Relaxed point defects in Cr5N6 (P63/mcm)

Each is one defect in a periodic cell, named by the atoms that it adds and removes. Nearby atoms may have rearranged, and its site needn't be the most stable one. Unless it was free, the lattice is the bulk crystal's, which may come from another functional.

One interstitial Fe atom (Cr40FeN48, net moment 2 μB), relaxed in r2SCAN with the lattice free:
89
Lattice="4.7291 -8.1907 -0.0008 14.2034 -8.1814 -0.0012 -4.7215 16.3868 10.0325" pbc="T T T"
Cr 16.58 -14.999 -0.002
Cr 14.212 -10.909 0
Cr 7.105 -9.549 -0.002
N 12.662 -10.859 1.319
N 15.013 -9.588 1.305
N 12.558 -8.184 1.312
N 5.558 -6.765 1.314
N 10.291 -6.773 1.306
N 7.915 -5.499 1.311
N 12.664 -5.5 1.321
N 5.477 -4.103 1.302
N 10.19 -4.092 1.322
N 3.2 -2.664 1.323
N 5.551 -1.406 1.316
N 3.098 -0.007 1.31
Cr 15.796 -10.925 2.488
Cr 13.429 -9.509 2.5
Cr 11.012 -8.188 2.495
Cr 8.694 -6.854 2.491
Cr 13.436 -6.847 2.507
Cr 6.335 -5.429 2.499
Cr 11.06 -5.444 2.482
Cr 3.944 -4.09 2.476
Cr 8.642 -4.095 2.508
Cr 6.341 -2.752 2.497
Cr 3.976 -1.325 2.509
Cr 1.547 0.007 2.492
N 15.043 -6.764 3.684
N 12.654 -5.474 3.729
N 10.226 -4.1 3.741
N 7.931 -2.67 3.684
N 12.675 -2.677 3.732
N 5.567 -1.398 3.684
N 10.291 -1.389 3.689
N 3.099 0.009 3.676
N 7.828 0.001 3.683
N 5.565 1.411 3.686
N 3.183 2.686 3.678
N 0.75 4.098 3.684
Cr 14.281 -5.496 5.012
Fe 11.856 -4.073 5.01
Cr 9.402 -2.693 5.005
Cr 7.098 -1.362 5.011
Cr 11.838 -1.264 5.009
Cr 7.097 1.3 5.017
Cr 2.371 1.371 5.011
Cr 4.654 2.688 5.011
Cr 0.06 5.496 5.012
N 13.476 -4.067 6.287
N 11.042 -2.684 6.292
N 8.642 -1.411 6.34
N 6.382 0.013 6.338
N 11.121 0.029 6.337
N 3.917 1.415 6.343
N 8.67 1.417 6.333
N 1.556 2.681 6.346
N 6.29 2.716 6.28
N 4.003 4.115 6.336
N 1.572 5.521 6.34
N -0.805 6.792 6.339
Cr 12.669 0.02 7.522
Cr 10.253 1.347 7.53
Cr 7.893 2.761 7.531
Cr 5.543 4.11 7.539
Cr 10.314 4.117 7.513
Cr 3.142 5.442 7.529
Cr 7.903 5.47 7.544
Cr 0.786 6.867 7.527
Cr 5.516 6.871 7.515
Cr 3.206 8.195 7.523
Cr 0.774 9.532 7.513
Cr -1.591 10.958 7.53
N 11.124 0.017 8.708
N 11.016 2.699 8.712
N 4.007 4.109 8.716
N 8.764 4.112 8.697
N 1.556 5.511 8.708
N 6.297 5.527 8.701
N 3.919 6.78 8.712
N 8.657 6.803 8.72
N 1.654 8.206 8.703
N -0.807 9.606 8.709
N 3.931 9.607 8.716
N 1.55 10.872 8.699
Cr 9.483 2.751 10.025
Cr 4.758 5.481 10.023
Cr 7.119 6.843 10.029
Cr 2.386 9.571 10.022
Cr 0.02 10.928 10.024
